Relaxed structures: ZrO

Hydrostatic pressure was applied to ZrO. The atoms and the lattice relaxed at each pressure.

ZrO (P-62m), relaxed in PBEsol (VASP):
{"group": "P-62m", "cell": {"a": 5.253, "c": 3.166}, "sites": [["O", "3f", 0, 0.4067, 0], ["Zr", "1a", 0, 0, 0], ["Zr", "2d", "1/3", "2/3", 0.5]]}

ZrO (P-62m), relaxed in mBEEF (VASP):
{"group": "P-62m", "cell": {"a": 5.28, "c": 3.187}, "sites": [["O", "3f", 0, 0.4042, 0], ["Zr", "1a", 0, 0, 0], ["Zr", "2d", "1/3", "2/3", 0.5]]}

ZrO (P-62m), relaxed in TPSS (VASP):
{"group": "P-62m", "cell": {"a": 5.282, "c": 3.201}, "sites": [["O", "3f", 0, 0.4081, 0], ["Zr", "1a", 0, 0, 0], ["Zr", "2d", "1/3", "2/3", 0.5]]}

ZrO (P-62m), at 5 GPa, relaxed in r2SCAN (VASP):
{"group": "P-62m", "cell": {"a": 5.244, "c": 3.174}, "sites": [["O", "3f", 0, 0.4072, 0], ["Zr", "1a", 0, 0, 0], ["Zr", "2d", "1/3", "2/3", 0.5]]}

ZrO (P-62m), at 5 GPa, relaxed in PBEsol (VASP):
{"group": "P-62m", "cell": {"a": 5.21, "c": 3.148}, "sites": [["O", "3f", 0, 0.408, 0], ["Zr", "1a", 0, 0, 0], ["Zr", "2d", "1/3", "2/3", 0.5]]}

ZrO (P-62m), at 5 GPa, relaxed in mBEEF (VASP):
{"group": "P-62m", "cell": {"a": 5.236, "c": 3.166}, "sites": [["O", "3f", 0, 0.4056, 0], ["Zr", "1a", 0, 0, 0], ["Zr", "2d", "1/3", "2/3", 0.5]]}

ZrO (P-62m), at 5 GPa, relaxed in TPSS (VASP):
{"group": "P-62m", "cell": {"a": 5.238, "c": 3.182}, "sites": [["O", "3f", 0, 0.4094, 0], ["Zr", "1a", 0, 0, 0], ["Zr", "2d", "1/3", "2/3", 0.5]]}

ZrO (P-62m), at 10 GPa, relaxed in r2SCAN (VASP):
{"group": "P-62m", "cell": {"a": 5.203, "c": 3.157}, "sites": [["O", "3f", 0, 0.4084, 0], ["Zr", "1a", 0, 0, 0], ["Zr", "2d", "1/3", "2/3", 0.5]]}

ZrO (P-62m), at 10 GPa, relaxed in PBEsol (VASP):
{"group": "P-62m", "cell": {"a": 5.17, "c": 3.132}, "sites": [["O", "3f", 0, 0.4092, 0], ["Zr", "1a", 0, 0, 0], ["Zr", "2d", "1/3", "2/3", 0.5]]}

ZrO (P-62m), at 10 GPa, relaxed in mBEEF (VASP):
{"group": "P-62m", "cell": {"a": 5.196, "c": 3.147}, "sites": [["O", "3f", 0, 0.4068, 0], ["Zr", "1a", 0, 0, 0], ["Zr", "2d", "1/3", "2/3", 0.5]]}

ZrO (P-62m), at 10 GPa, relaxed in TPSS (VASP):
{"group": "P-62m", "cell": {"a": 5.196, "c": 3.165}, "sites": [["O", "3f", 0, 0.4107, 0], ["Zr", "1a", 0, 0, 0], ["Zr", "2d", "1/3", "2/3", 0.5]]}

ZrO (P-62m), at 15 GPa, relaxed in r2SCAN (VASP):
{"group": "P-62m", "cell": {"a": 5.166, "c": 3.141}, "sites": [["O", "3f", 0, 0.4095, 0], ["Zr", "1a", 0, 0, 0], ["Zr", "2d", "1/3", "2/3", 0.5]]}

ZrO (P-62m), at 15 GPa, relaxed in PBEsol (VASP):
{"group": "P-62m", "cell": {"a": 5.133, "c": 3.117}, "sites": [["O", "3f", 0, 0.4104, 0], ["Zr", "1a", 0, 0, 0], ["Zr", "2d", "1/3", "2/3", 0.5]]}

ZrO (P-62m), at 15 GPa, relaxed in mBEEF (VASP):
{"group": "P-62m", "cell": {"a": 5.159, "c": 3.13}, "sites": [["O", "3f", 0, 0.408, 0], ["Zr", "1a", 0, 0, 0], ["Zr", "2d", "1/3", "2/3", 0.5]]}

ZrO (P-62m), at 15 GPa, relaxed in TPSS (VASP):
{"group": "P-62m", "cell": {"a": 5.158, "c": 3.15}, "sites": [["O", "3f", 0, 0.4119, 0], ["Zr", "1a", 0, 0, 0], ["Zr", "2d", "1/3", "2/3", 0.5]]}

ZrO (P-62m), at 20 GPa, relaxed in r2SCAN (VASP):
{"group": "P-62m", "cell": {"a": 5.132, "c": 3.128}, "sites": [["O", "3f", 0, 0.4106, 0], ["Zr", "1a", 0, 0, 0], ["Zr", "2d", "1/3", "2/3", 0.5]]}

ZrO (P-62m), at 20 GPa, relaxed in PBEsol (VASP):
{"group": "P-62m", "cell": {"a": 5.099, "c": 3.105}, "sites": [["O", "3f", 0, 0.4114, 0], ["Zr", "1a", 0, 0, 0], ["Zr", "2d", "1/3", "2/3", 0.5]]}

ZrO (P-62m), at 20 GPa, relaxed in mBEEF (VASP):
{"group": "P-62m", "cell": {"a": 5.124, "c": 3.116}, "sites": [["O", "3f", 0, 0.409, 0], ["Zr", "1a", 0, 0, 0], ["Zr", "2d", "1/3", "2/3", 0.5]]}

ZrO (P-62m), at 20 GPa, relaxed in TPSS (VASP):
{"group": "P-62m", "cell": {"a": 5.122, "c": 3.138}, "sites": [["O", "3f", 0, 0.413, 0], ["Zr", "1a", 0, 0, 0], ["Zr", "2d", "1/3", "2/3", 0.5]]}
